Relaxed structures from a DFT study of these cases:
- a 2-atom W cluster on Ti(0001)
- a single W adatom on Ti(0001)
- a 3-atom W cluster on Ti(0001)
- a 4-atom W cluster on Ti(0001)
- a 5-atom W cluster on Ti(0001)
- a 6-atom W cluster on Ti(0001)

They can include metastable forms and reference structures, such as a clean host or a free molecule. Learned potentials proposed many of the starting structures, and made any amorphous part.

A slab (Ti64W4, net moment 13.3 μB), relaxed in PBEsol with the first 32 atoms held:
68
Lattice="11.6044 0 0 5.8022 10.0497 0 0 0 25.1666" pbc="T T F"
Ti 0 0 1.982
Ti 2.901 0 1.982
Ti 5.802 0 1.982
Ti 8.703 0 1.982
Ti 1.45 2.512 1.982
Ti 4.352 2.512 1.982
Ti 7.253 2.512 1.982
Ti 10.154 2.512 1.982
Ti 2.901 5.025 1.982
Ti 5.802 5.025 1.982
Ti 8.703 5.025 1.982
Ti 11.604 5.025 1.982
Ti 4.352 7.537 1.982
Ti 7.253 7.537 1.982
Ti 10.154 7.537 1.982
Ti 13.055 7.537 1.982
Ti 2.901 1.675 4.273
Ti 5.802 1.675 4.273
Ti 8.703 1.675 4.273
Ti 11.604 1.675 4.273
Ti 4.352 4.187 4.273
Ti 7.253 4.187 4.273
Ti 10.154 4.187 4.273
Ti 13.055 4.187 4.273
Ti 5.802 6.7 4.273
Ti 8.703 6.7 4.273
Ti 11.604 6.7 4.273
Ti 14.506 6.7 4.273
Ti 7.253 9.212 4.273
Ti 10.154 9.212 4.273
Ti 13.055 9.212 4.273
Ti 15.956 9.212 4.273
Ti 1.55 2.428 6.49
Ti 10.185 2.635 6.496
Ti 17.285 10.009 6.493
Ti 3.002 0.102 6.633
Ti 7.124 2.573 6.605
Ti 3.028 5.109 6.602
Ti 11.468 5.064 6.626
Ti 7.263 7.385 6.601
Ti 14.543 9.913 6.635
Ti 5.885 0 6.75
Ti 4.282 2.535 6.746
Ti 8.721 4.949 6.742
Ti 5.803 5.022 6.68
Ti 13.015 7.462 6.75
Ti 4.407 7.589 6.743
Ti 10.11 7.613 6.753
Ti 8.69 1.657 8.531
Ti 13.048 4.219 8.515
Ti 7.282 9.194 8.518
Ti 11.621 1.673 8.597
Ti 5.785 1.681 8.876
Ti 4.327 4.201 8.892
Ti 7.254 4.161 8.887
Ti 11.555 6.599 8.92
Ti 5.823 6.71 8.887
Ti 8.707 6.678 8.877
Ti 14.523 6.715 8.877
Ti 13.166 9.219 8.918
Ti 10.088 9.311 8.925
Ti 2.729 1.695 9.115
Ti 10.225 4.037 9.11
Ti 16.063 9.349 9.115
W 0.847 0.259 10.652
W 9.978 1.653 10.673
W 12.384 3.138 10.654
W 11.628 1.678 12.393

A slab (Ti64W4, net moment 8.4 μB), relaxed in r2SCAN+rVV10 with the first 32 atoms held:
68
Lattice="11.712 0 0 5.856 10.1429 0 0 0 25.4" pbc="T T F"
Ti 0 0 2
Ti 2.928 0 2
Ti 5.856 0 2
Ti 8.784 0 2
Ti 1.464 2.535 2
Ti 4.392 2.535 2
Ti 7.32 2.535 2
Ti 10.248 2.535 2
Ti 2.928 5.072 2
Ti 5.856 5.072 2
Ti 8.784 5.072 2
Ti 11.712 5.072 2
Ti 4.392 7.607 2
Ti 7.32 7.607 2
Ti 10.248 7.607 2
Ti 13.176 7.607 2
Ti 2.928 1.691 4.313
Ti 5.856 1.691 4.313
Ti 8.784 1.691 4.313
Ti 11.712 1.691 4.313
Ti 4.392 4.226 4.313
Ti 7.32 4.226 4.313
Ti 10.248 4.226 4.313
Ti 13.176 4.226 4.313
Ti 5.856 6.762 4.313
Ti 8.784 6.762 4.313
Ti 11.712 6.762 4.313
Ti 14.64 6.762 4.313
Ti 7.32 9.297 4.313
Ti 10.248 9.297 4.313
Ti 13.176 9.297 4.313
Ti 16.104 9.297 4.313
Ti 7.324 2.492 6.605
Ti 5.821 5.095 6.604
Ti 8.825 5.094 6.639
Ti 10.294 2.542 6.705
Ti 7.349 7.642 6.703
Ti 16.005 7.637 6.739
Ti 14.617 10.043 6.74
Ti 2.92 0.041 6.805
Ti 5.851 0.034 6.802
Ti 1.498 2.508 6.804
Ti 4.472 2.58 6.757
Ti 2.955 5.05 6.802
Ti 11.7 5.052 6.799
Ti 10.227 7.606 6.798
Ti 13.082 7.552 6.818
Ti 17.494 10.098 6.827
Ti 8.794 1.621 8.775
Ti 7.268 4.196 8.782
Ti 5.8 6.805 8.771
Ti 11.721 1.673 8.995
Ti 3.077 1.776 9.046
Ti 10.116 4.15 9.021
Ti 13.154 4.207 8.997
Ti 8.651 6.686 9.019
Ti 14.577 6.765 9
Ti 13.148 9.241 8.999
Ti 7.309 9.311 8.996
Ti 10.22 9.287 8.997
Ti 5.984 1.734 9.065
Ti 4.494 4.315 9.063
Ti 11.566 6.677 9.074
Ti 16.087 9.287 9.094
W 8.059 2.965 10.916
W 6.595 5.5 10.913
W 5.597 3.234 11.018
W 9.064 5.236 10.998

A slab (Ti64W4, net moment 10.7 μB), relaxed in RPBE with the first 32 atoms held:
68
Lattice="11.8676 0 0 5.9338 10.2777 0 0 0 25.7376" pbc="T T F"
Ti 0 0 2.027
Ti 2.967 0 2.027
Ti 5.934 0 2.027
Ti 8.9 0 2.027
Ti 1.483 2.569 2.027
Ti 4.451 2.569 2.027
Ti 7.418 2.569 2.027
Ti 10.384 2.569 2.027
Ti 2.967 5.139 2.027
Ti 5.934 5.139 2.027
Ti 8.9 5.139 2.027
Ti 11.867 5.139 2.027
Ti 4.451 7.708 2.027
Ti 7.418 7.708 2.027
Ti 10.384 7.708 2.027
Ti 13.351 7.708 2.027
Ti 2.967 1.713 4.37
Ti 5.934 1.713 4.37
Ti 8.9 1.713 4.37
Ti 11.867 1.713 4.37
Ti 4.451 4.282 4.37
Ti 7.418 4.282 4.37
Ti 10.384 4.282 4.37
Ti 13.351 4.282 4.37
Ti 5.934 6.852 4.37
Ti 8.9 6.852 4.37
Ti 11.867 6.852 4.37
Ti 14.835 6.852 4.37
Ti 7.418 9.421 4.37
Ti 10.384 9.421 4.37
Ti 13.351 9.421 4.37
Ti 16.318 9.421 4.37
Ti 7.44 2.53 6.668
Ti 5.913 5.177 6.667
Ti 8.94 5.16 6.68
Ti 4.535 2.617 6.811
Ti 10.437 2.569 6.759
Ti 11.854 5.13 6.838
Ti 10.371 7.701 6.838
Ti 16.221 7.732 6.788
Ti 7.444 7.755 6.757
Ti 14.808 10.184 6.788
Ti 2.963 0.041 6.885
Ti 5.936 0.023 6.87
Ti 1.519 2.547 6.884
Ti 2.989 5.13 6.869
Ti 13.264 7.657 6.856
Ti 17.737 10.238 6.882
Ti 8.937 1.617 8.868
Ti 7.366 4.253 8.893
Ti 5.867 6.932 8.865
Ti 11.872 1.689 9.072
Ti 3.125 1.804 9.101
Ti 6.052 1.762 9.147
Ti 10.248 4.205 9.089
Ti 13.314 4.276 9.061
Ti 4.551 4.361 9.144
Ti 8.765 6.773 9.086
Ti 11.739 6.778 9.106
Ti 14.766 6.878 9.074
Ti 13.34 9.349 9.072
Ti 7.398 9.433 9.075
Ti 10.36 9.393 9.061
Ti 16.294 9.407 9.147
W 8.177 2.997 11.007
W 6.681 5.588 11.005
W 5.676 3.281 11.127
W 9.181 5.304 11.094

A slab (Ti64W4, net moment 9.3 μB), relaxed in r2SCAN+rVV10 with the first 32 atoms held:
68
Lattice="11.712 0 0 5.856 10.1429 0 0 0 25.4" pbc="T T F"
Ti 0 0 2
Ti 2.928 0 2
Ti 5.856 0 2
Ti 8.784 0 2
Ti 1.464 2.535 2
Ti 4.392 2.535 2
Ti 7.32 2.535 2
Ti 10.248 2.535 2
Ti 2.928 5.072 2
Ti 5.856 5.072 2
Ti 8.784 5.072 2
Ti 11.712 5.072 2
Ti 4.392 7.607 2
Ti 7.32 7.607 2
Ti 10.248 7.607 2
Ti 13.176 7.607 2
Ti 2.928 1.691 4.313
Ti 5.856 1.691 4.313
Ti 8.784 1.691 4.313
Ti 11.712 1.691 4.313
Ti 4.392 4.226 4.313
Ti 7.32 4.226 4.313
Ti 10.248 4.226 4.313
Ti 13.176 4.226 4.313
Ti 5.856 6.762 4.313
Ti 8.784 6.762 4.313
Ti 11.712 6.762 4.313
Ti 14.64 6.762 4.313
Ti 7.32 9.297 4.313
Ti 10.248 9.297 4.313
Ti 13.176 9.297 4.313
Ti 16.104 9.297 4.313
Ti 1.558 2.436 6.597
Ti 10.296 2.646 6.608
Ti 17.442 10.108 6.595
Ti 3.006 0.089 6.726
Ti 7.217 2.574 6.712
Ti 11.601 5.093 6.707
Ti 3.023 5.151 6.708
Ti 7.337 7.488 6.703
Ti 14.674 10.038 6.719
Ti 5.861 5.064 6.849
Ti 10.212 7.649 6.828
Ti 13.148 7.561 6.831
Ti 4.423 7.656 6.85
Ti 11.765 10.139 6.824
Ti 4.327 2.55 6.854
Ti 8.806 5.007 6.857
Ti 13.153 4.201 8.63
Ti 7.305 9.314 8.64
Ti 8.816 1.694 8.659
Ti 11.754 1.688 8.755
Ti 5.829 1.684 9.016
Ti 8.784 6.75 9.029
Ti 11.688 6.673 9.043
Ti 5.871 6.823 9.046
Ti 14.636 6.786 9.033
Ti 10.182 9.354 9.045
Ti 4.325 4.224 9.052
Ti 7.356 4.171 9.063
Ti 13.262 9.338 9.052
Ti 2.751 1.716 9.242
Ti 10.313 4.071 9.224
Ti 16.209 9.449 9.205
W 0.799 0.245 10.798
W 10.07 1.687 10.833
W 12.47 3.181 10.796
W 11.734 1.701 12.533

A slab (Ti64W4, net moment 9.3 μB), relaxed in RPBE with the first 32 atoms held:
68
Lattice="11.8676 0 0 5.9338 10.2777 0 0 0 25.7376" pbc="T T F"
Ti 0 0 2.027
Ti 2.967 0 2.027
Ti 5.934 0 2.027
Ti 8.9 0 2.027
Ti 1.483 2.569 2.027
Ti 4.451 2.569 2.027
Ti 7.418 2.569 2.027
Ti 10.384 2.569 2.027
Ti 2.967 5.139 2.027
Ti 5.934 5.139 2.027
Ti 8.9 5.139 2.027
Ti 11.867 5.139 2.027
Ti 4.451 7.708 2.027
Ti 7.418 7.708 2.027
Ti 10.384 7.708 2.027
Ti 13.351 7.708 2.027
Ti 2.967 1.713 4.37
Ti 5.934 1.713 4.37
Ti 8.9 1.713 4.37
Ti 11.867 1.713 4.37
Ti 4.451 4.282 4.37
Ti 7.418 4.282 4.37
Ti 10.384 4.282 4.37
Ti 13.351 4.282 4.37
Ti 5.934 6.852 4.37
Ti 8.9 6.852 4.37
Ti 11.867 6.852 4.37
Ti 14.835 6.852 4.37
Ti 7.418 9.421 4.37
Ti 10.384 9.421 4.37
Ti 13.351 9.421 4.37
Ti 16.318 9.421 4.37
Ti 1.567 2.474 6.66
Ti 10.427 2.684 6.664
Ti 17.678 10.252 6.661
Ti 3.059 0.091 6.792
Ti 7.3 2.62 6.775
Ti 3.077 5.218 6.772
Ti 11.743 5.174 6.786
Ti 7.431 7.574 6.771
Ti 14.867 10.156 6.793
Ti 4.376 2.596 6.903
Ti 5.934 5.135 6.898
Ti 8.918 5.062 6.903
Ti 13.319 7.658 6.888
Ti 4.504 7.761 6.902
Ti 10.355 7.761 6.889
Ti 11.923 10.274 6.888
Ti 13.341 4.276 8.74
Ti 7.414 9.426 8.744
Ti 8.917 1.712 8.755
Ti 11.879 1.711 8.855
Ti 5.899 1.711 9.071
Ti 7.443 4.236 9.114
Ti 4.392 4.284 9.115
Ti 8.916 6.825 9.074
Ti 11.848 6.769 9.11
Ti 5.957 6.898 9.11
Ti 14.847 6.883 9.074
Ti 13.43 9.447 9.11
Ti 10.32 9.48 9.113
Ti 2.77 1.725 9.322
Ti 10.472 4.113 9.324
Ti 16.427 9.582 9.322
W 0.839 0.276 10.942
W 12.669 3.183 10.942
W 10.226 1.704 10.96
W 11.893 1.72 12.708

A slab (Ti64W5, net moment 11.1 μB), relaxed in PBEsol with the first 32 atoms held:
69
Lattice="11.6044 0 0 5.8022 10.0497 0 0 0 25.1666" pbc="T T F"
Ti 0 0 1.982
Ti 2.901 0 1.982
Ti 5.802 0 1.982
Ti 8.703 0 1.982
Ti 1.45 2.512 1.982
Ti 4.352 2.512 1.982
Ti 7.253 2.512 1.982
Ti 10.154 2.512 1.982
Ti 2.901 5.025 1.982
Ti 5.802 5.025 1.982
Ti 8.703 5.025 1.982
Ti 11.604 5.025 1.982
Ti 4.352 7.537 1.982
Ti 7.253 7.537 1.982
Ti 10.154 7.537 1.982
Ti 13.055 7.537 1.982
Ti 2.901 1.675 4.273
Ti 5.802 1.675 4.273
Ti 8.703 1.675 4.273
Ti 11.604 1.675 4.273
Ti 4.352 4.187 4.273
Ti 7.253 4.187 4.273
Ti 10.154 4.187 4.273
Ti 13.055 4.187 4.273
Ti 5.802 6.7 4.273
Ti 8.703 6.7 4.273
Ti 11.604 6.7 4.273
Ti 14.506 6.7 4.273
Ti 7.253 9.212 4.273
Ti 10.154 9.212 4.273
Ti 13.055 9.212 4.273
Ti 15.956 9.212 4.273
Ti 4.3 2.481 6.513
Ti 5.798 5.047 6.478
Ti 14.452 5.06 6.514
Ti 7.322 7.57 6.494
Ti 7.161 2.544 6.647
Ti 12.995 2.464 6.612
Ti 8.71 4.942 6.612
Ti 13.07 7.511 6.634
Ti 15.903 7.622 6.574
Ti 5.775 0.072 6.719
Ti 8.738 0.059 6.739
Ti 11.537 5.034 6.718
Ti 10.352 7.601 6.669
Ti 8.754 9.905 6.655
Ti 10.129 2.514 6.752
Ti 5.909 9.957 6.797
Ti 5.903 6.848 8.606
Ti 2.882 1.539 8.696
Ti 4.391 4.192 8.674
Ti 8.867 6.706 8.65
Ti 13.166 4.055 8.849
Ti 14.629 6.635 8.836
Ti 13.058 9.179 8.809
Ti 11.581 1.634 8.889
Ti 8.544 1.768 8.906
Ti 7.195 4.374 8.917
Ti 11.797 6.617 8.943
Ti 15.949 9.239 8.931
Ti 5.686 1.785 8.977
Ti 10.131 4.215 8.952
Ti 7.372 9.029 9.023
Ti 10.212 9.197 8.993
W 7.454 6.46 10.558
W 3.606 2.955 10.762
W 14.15 5.2 10.793
W 5.061 5.593 10.784
W 6.086 3.352 10.897

A slab (Ti64W5, net moment 11.2 μB), relaxed in PBEsol with the first 32 atoms held:
69
Lattice="11.6044 0 0 5.8022 10.0497 0 0 0 25.1666" pbc="T T F"
Ti 0 0 1.982
Ti 2.901 0 1.982
Ti 5.802 0 1.982
Ti 8.703 0 1.982
Ti 1.45 2.512 1.982
Ti 4.352 2.512 1.982
Ti 7.253 2.512 1.982
Ti 10.154 2.512 1.982
Ti 2.901 5.025 1.982
Ti 5.802 5.025 1.982
Ti 8.703 5.025 1.982
Ti 11.604 5.025 1.982
Ti 4.352 7.537 1.982
Ti 7.253 7.537 1.982
Ti 10.154 7.537 1.982
Ti 13.055 7.537 1.982
Ti 2.901 1.675 4.273
Ti 5.802 1.675 4.273
Ti 8.703 1.675 4.273
Ti 11.604 1.675 4.273
Ti 4.352 4.187 4.273
Ti 7.253 4.187 4.273
Ti 10.154 4.187 4.273
Ti 13.055 4.187 4.273
Ti 5.802 6.7 4.273
Ti 8.703 6.7 4.273
Ti 11.604 6.7 4.273
Ti 14.506 6.7 4.273
Ti 7.253 9.212 4.273
Ti 10.154 9.212 4.273
Ti 13.055 9.212 4.273
Ti 15.956 9.212 4.273
Ti 5.77 5.12 6.42
Ti 4.319 2.399 6.467
Ti 8.709 5.056 6.51
Ti 7.17 2.501 6.592
Ti 10.085 2.484 6.642
Ti 14.448 5.09 6.57
Ti 7.34 7.534 6.588
Ti 15.945 7.646 6.641
Ti 13.009 2.618 6.721
Ti 11.729 5.088 6.676
Ti 10.233 7.469 6.738
Ti 13.089 7.612 6.67
Ti 8.749 9.938 6.672
Ti 11.61 10.007 6.692
Ti 8.704 0.105 6.763
Ti 5.932 10.04 6.837
Ti 4.446 4.058 8.508
Ti 2.828 1.557 8.738
Ti 7.171 4.348 8.681
Ti 10.254 4.25 8.663
Ti 5.896 6.802 8.727
Ti 5.698 1.656 8.845
Ti 14.614 6.661 8.831
Ti 11.522 1.809 8.918
Ti 11.781 6.716 8.937
Ti 13.107 9.226 8.9
Ti 15.944 9.272 8.918
Ti 8.569 1.938 9.028
Ti 8.818 6.624 8.982
Ti 7.379 9.049 8.983
Ti 10.197 9.162 8.959
Ti 13.324 4.157 9.076
W 3.805 2.842 10.621
W 8.757 4.167 10.708
W 4.852 5.256 10.661
W 6.36 3.268 10.829
W 7.244 6.16 10.831

A slab (Ti64W5, net moment 11.7 μB), relaxed in PBEsol with the first 32 atoms held:
69
Lattice="11.6044 0 0 5.8022 10.0497 0 0 0 25.1666" pbc="T T F"
Ti 0 0 1.982
Ti 2.901 0 1.982
Ti 5.802 0 1.982
Ti 8.703 0 1.982
Ti 1.45 2.512 1.982
Ti 4.352 2.512 1.982
Ti 7.253 2.512 1.982
Ti 10.154 2.512 1.982
Ti 2.901 5.025 1.982
Ti 5.802 5.025 1.982
Ti 8.703 5.025 1.982
Ti 11.604 5.025 1.982
Ti 4.352 7.537 1.982
Ti 7.253 7.537 1.982
Ti 10.154 7.537 1.982
Ti 13.055 7.537 1.982
Ti 2.901 1.675 4.273
Ti 5.802 1.675 4.273
Ti 8.703 1.675 4.273
Ti 11.604 1.675 4.273
Ti 4.352 4.187 4.273
Ti 7.253 4.187 4.273
Ti 10.154 4.187 4.273
Ti 13.055 4.187 4.273
Ti 5.802 6.7 4.273
Ti 8.703 6.7 4.273
Ti 11.604 6.7 4.273
Ti 14.506 6.7 4.273
Ti 7.253 9.212 4.273
Ti 10.154 9.212 4.273
Ti 13.055 9.212 4.273
Ti 15.956 9.212 4.273
Ti 8.651 4.899 6.548
Ti 11.496 5.003 6.486
Ti 13.055 7.424 6.521
Ti 5.71 0.067 6.62
Ti 8.831 0.059 6.646
Ti 1.479 2.359 6.559
Ti 10.182 2.493 6.596
Ti 2.984 5.125 6.553
Ti 7.162 7.609 6.6
Ti 10.304 7.598 6.558
Ti 5.848 5.053 6.724
Ti 15.917 7.602 6.672
Ti 5.861 10.028 6.662
Ti 7.222 2.473 6.847
Ti 4.287 2.576 6.756
Ti 8.796 9.939 6.831
Ti 8.721 6.704 8.504
Ti 13.14 4.08 8.572
Ti 13.059 9.238 8.558
Ti 11.563 1.732 8.805
Ti 10.005 4.228 8.807
Ti 5.688 1.531 8.923
Ti 4.312 4.279 8.876
Ti 5.813 6.753 8.884
Ti 14.533 6.854 8.917
Ti 7.285 9.164 8.918
Ti 16.017 9.27 8.916
Ti 2.859 1.694 8.956
Ti 8.769 1.706 8.95
Ti 7.275 4.285 8.967
Ti 11.79 6.393 8.952
Ti 10.351 8.884 9.114
W 9.902 6.372 10.62
W 11.615 3.956 10.685
W 13.848 5.272 10.737
W 12.569 7.949 10.655
W 11.865 6.045 12.022

A slab (Ti64W5, net moment 11.5 μB), relaxed in r2SCAN+rVV10 with the first 32 atoms held:
69
Lattice="11.712 0 0 5.856 10.1429 0 0 0 25.4" pbc="T T F"
Ti 0 0 2
Ti 2.928 0 2
Ti 5.856 0 2
Ti 8.784 0 2
Ti 1.464 2.535 2
Ti 4.392 2.535 2
Ti 7.32 2.535 2
Ti 10.248 2.535 2
Ti 2.928 5.072 2
Ti 5.856 5.072 2
Ti 8.784 5.072 2
Ti 11.712 5.072 2
Ti 4.392 7.607 2
Ti 7.32 7.607 2
Ti 10.248 7.607 2
Ti 13.176 7.607 2
Ti 2.928 1.691 4.313
Ti 5.856 1.691 4.313
Ti 8.784 1.691 4.313
Ti 11.712 1.691 4.313
Ti 4.392 4.226 4.313
Ti 7.32 4.226 4.313
Ti 10.248 4.226 4.313
Ti 13.176 4.226 4.313
Ti 5.856 6.762 4.313
Ti 8.784 6.762 4.313
Ti 11.712 6.762 4.313
Ti 14.64 6.762 4.313
Ti 7.32 9.297 4.313
Ti 10.248 9.297 4.313
Ti 13.176 9.297 4.313
Ti 16.104 9.297 4.313
Ti 4.358 2.493 6.62
Ti 5.874 5.074 6.58
Ti 14.577 5.099 6.625
Ti 7.377 7.651 6.589
Ti 13.136 2.521 6.715
Ti 8.758 4.992 6.707
Ti 16.051 7.639 6.672
Ti 8.815 0.04 6.808
Ti 5.844 0.061 6.833
Ti 10.232 2.517 6.831
Ti 7.227 2.568 6.752
Ti 11.678 5.073 6.838
Ti 10.392 7.626 6.764
Ti 13.187 7.611 6.783
Ti 8.815 10.019 6.791
Ti 5.956 10.062 6.878
Ti 5.954 6.848 8.709
Ti 2.91 1.596 8.824
Ti 4.417 4.237 8.778
Ti 8.892 6.746 8.77
Ti 11.712 1.649 9.014
Ti 8.632 1.78 9.046
Ti 13.276 4.121 9.01
Ti 14.745 6.699 8.965
Ti 13.205 9.32 8.978
Ti 16.114 9.292 9.034
Ti 5.714 1.807 9.1
Ti 10.206 4.247 9.076
Ti 7.235 4.402 9.068
Ti 11.863 6.693 9.099
Ti 10.296 9.24 9.097
Ti 7.411 9.114 9.189
W 7.521 6.539 10.702
W 3.64 3.032 10.924
W 5.123 5.635 10.922
W 14.313 5.274 10.955
W 6.113 3.39 11.053

A slab (Ti64W5, net moment 12.9 μB), relaxed in RPBE with the first 32 atoms held:
69
Lattice="11.8676 0 0 5.9338 10.2777 0 0 0 25.7376" pbc="T T F"
Ti 0 0 2.027
Ti 2.967 0 2.027
Ti 5.934 0 2.027
Ti 8.9 0 2.027
Ti 1.483 2.569 2.027
Ti 4.451 2.569 2.027
Ti 7.418 2.569 2.027
Ti 10.384 2.569 2.027
Ti 2.967 5.139 2.027
Ti 5.934 5.139 2.027
Ti 8.9 5.139 2.027
Ti 11.867 5.139 2.027
Ti 4.451 7.708 2.027
Ti 7.418 7.708 2.027
Ti 10.384 7.708 2.027
Ti 13.351 7.708 2.027
Ti 2.967 1.713 4.37
Ti 5.934 1.713 4.37
Ti 8.9 1.713 4.37
Ti 11.867 1.713 4.37
Ti 4.451 4.282 4.37
Ti 7.418 4.282 4.37
Ti 10.384 4.282 4.37
Ti 13.351 4.282 4.37
Ti 5.934 6.852 4.37
Ti 8.9 6.852 4.37
Ti 11.867 6.852 4.37
Ti 14.835 6.852 4.37
Ti 7.418 9.421 4.37
Ti 10.384 9.421 4.37
Ti 13.351 9.421 4.37
Ti 16.318 9.421 4.37
Ti 5.939 5.148 6.648
Ti 4.412 2.538 6.681
Ti 14.788 5.169 6.681
Ti 7.474 7.741 6.658
Ti 16.255 7.766 6.74
Ti 13.299 2.537 6.771
Ti 7.328 2.604 6.819
Ti 8.893 5.049 6.785
Ti 13.36 7.683 6.814
Ti 10.551 7.753 6.827
Ti 8.935 10.144 6.823
Ti 8.914 0.046 6.874
Ti 5.902 0.063 6.886
Ti 10.374 2.547 6.9
Ti 11.816 5.146 6.872
Ti 6.026 10.196 6.94
Ti 6.013 6.973 8.826
Ti 2.945 1.603 8.898
Ti 4.473 4.288 8.898
Ti 9.016 6.848 8.872
Ti 13.361 9.407 9.023
Ti 11.88 1.675 9.089
Ti 8.756 1.792 9.096
Ti 13.456 4.177 9.073
Ti 10.364 4.297 9.129
Ti 12.016 6.779 9.138
Ti 14.937 6.774 9.069
Ti 16.3 9.442 9.103
Ti 5.805 1.835 9.19
Ti 7.33 4.474 9.18
Ti 7.509 9.244 9.214
Ti 10.415 9.387 9.171
W 7.567 6.648 10.82
W 3.673 3.043 11.036
W 14.479 5.312 11.075
W 5.165 5.697 11.057
W 6.169 3.425 11.182

A slab (Ti64W5, net moment 11.8 μB), relaxed in r2SCAN+rVV10 with the first 32 atoms held:
69
Lattice="11.712 0 0 5.856 10.1429 0 0 0 25.4" pbc="T T F"
Ti 0 0 2
Ti 2.928 0 2
Ti 5.856 0 2
Ti 8.784 0 2
Ti 1.464 2.535 2
Ti 4.392 2.535 2
Ti 7.32 2.535 2
Ti 10.248 2.535 2
Ti 2.928 5.072 2
Ti 5.856 5.072 2
Ti 8.784 5.072 2
Ti 11.712 5.072 2
Ti 4.392 7.607 2
Ti 7.32 7.607 2
Ti 10.248 7.607 2
Ti 13.176 7.607 2
Ti 2.928 1.691 4.313
Ti 5.856 1.691 4.313
Ti 8.784 1.691 4.313
Ti 11.712 1.691 4.313
Ti 4.392 4.226 4.313
Ti 7.32 4.226 4.313
Ti 10.248 4.226 4.313
Ti 13.176 4.226 4.313
Ti 5.856 6.762 4.313
Ti 8.784 6.762 4.313
Ti 11.712 6.762 4.313
Ti 14.64 6.762 4.313
Ti 7.32 9.297 4.313
Ti 10.248 9.297 4.313
Ti 13.176 9.297 4.313
Ti 16.104 9.297 4.313
Ti 8.74 4.964 6.639
Ti 11.596 5.074 6.587
Ti 2.989 5.154 6.65
Ti 13.166 7.49 6.597
Ti 10.385 7.674 6.648
Ti 5.759 0.066 6.702
Ti 8.886 0.06 6.727
Ti 1.478 2.423 6.677
Ti 10.268 2.532 6.75
Ti 7.226 7.667 6.705
Ti 0.06 0.001 6.825
Ti 5.878 5.112 6.812
Ti 16.065 7.66 6.779
Ti 7.294 2.498 6.881
Ti 4.35 2.602 6.861
Ti 8.863 10.046 6.899
Ti 8.827 6.765 8.619
Ti 13.172 9.297 8.64
Ti 13.22 4.165 8.714
Ti 11.687 1.756 9.013
Ti 4.337 4.33 9.033
Ti 10.14 4.303 8.952
Ti 5.847 6.796 9.043
Ti 14.637 6.91 9.016
Ti 16.127 9.348 9.031
Ti 5.808 1.577 9.065
Ti 2.895 1.702 9.078
Ti 8.795 1.724 9.091
Ti 7.314 4.283 9.054
Ti 11.886 6.505 9.101
Ti 7.405 9.246 9.075
Ti 10.422 9.031 9.238
W 9.99 6.54 10.748
W 12.693 8.115 10.767
W 11.739 4.12 10.885
W 13.923 5.388 10.914
W 11.944 6.263 12.17

A slab (Ti64W5, net moment 13.1 μB), relaxed in RPBE with the first 32 atoms held:
69
Lattice="11.8676 0 0 5.9338 10.2777 0 0 0 25.7376" pbc="T T F"
Ti 0 0 2.027
Ti 2.967 0 2.027
Ti 5.934 0 2.027
Ti 8.9 0 2.027
Ti 1.483 2.569 2.027
Ti 4.451 2.569 2.027
Ti 7.418 2.569 2.027
Ti 10.384 2.569 2.027
Ti 2.967 5.139 2.027
Ti 5.934 5.139 2.027
Ti 8.9 5.139 2.027
Ti 11.867 5.139 2.027
Ti 4.451 7.708 2.027
Ti 7.418 7.708 2.027
Ti 10.384 7.708 2.027
Ti 13.351 7.708 2.027
Ti 2.967 1.713 4.37
Ti 5.934 1.713 4.37
Ti 8.9 1.713 4.37
Ti 11.867 1.713 4.37
Ti 4.451 4.282 4.37
Ti 7.418 4.282 4.37
Ti 10.384 4.282 4.37
Ti 13.351 4.282 4.37
Ti 5.934 6.852 4.37
Ti 8.9 6.852 4.37
Ti 11.867 6.852 4.37
Ti 14.835 6.852 4.37
Ti 7.418 9.421 4.37
Ti 10.384 9.421 4.37
Ti 13.351 9.421 4.37
Ti 16.318 9.421 4.37
Ti 11.767 5.127 6.644
Ti 1.502 2.433 6.725
Ti 8.857 5.023 6.705
Ti 3.041 5.23 6.712
Ti 13.351 7.598 6.675
Ti 10.528 7.767 6.716
Ti 5.839 0.06 6.778
Ti 9.016 0.058 6.801
Ti 10.412 2.561 6.768
Ti 7.324 7.771 6.763
Ti 16.275 7.764 6.834
Ti 5.983 10.264 6.842
Ti 4.39 2.628 6.919
Ti 5.97 5.164 6.882
Ti 7.386 2.536 6.972
Ti 8.983 10.167 6.987
Ti 8.926 6.856 8.72
Ti 13.425 4.191 8.804
Ti 13.347 9.436 8.766
Ti 11.831 1.785 9.022
Ti 10.258 4.342 9.028
Ti 5.844 1.584 9.116
Ti 2.916 1.735 9.146
Ti 8.958 1.755 9.137
Ti 4.399 4.38 9.086
Ti 7.444 4.368 9.142
Ti 5.929 6.901 9.088
Ti 14.838 6.997 9.131
Ti 7.441 9.365 9.12
Ti 16.359 9.473 9.109
Ti 12.048 6.556 9.187
Ti 10.587 9.091 9.336
W 10.145 6.536 10.882
W 12.852 8.129 10.915
W 11.888 4.085 10.963
W 14.138 5.405 11.009
W 12.131 6.213 12.31
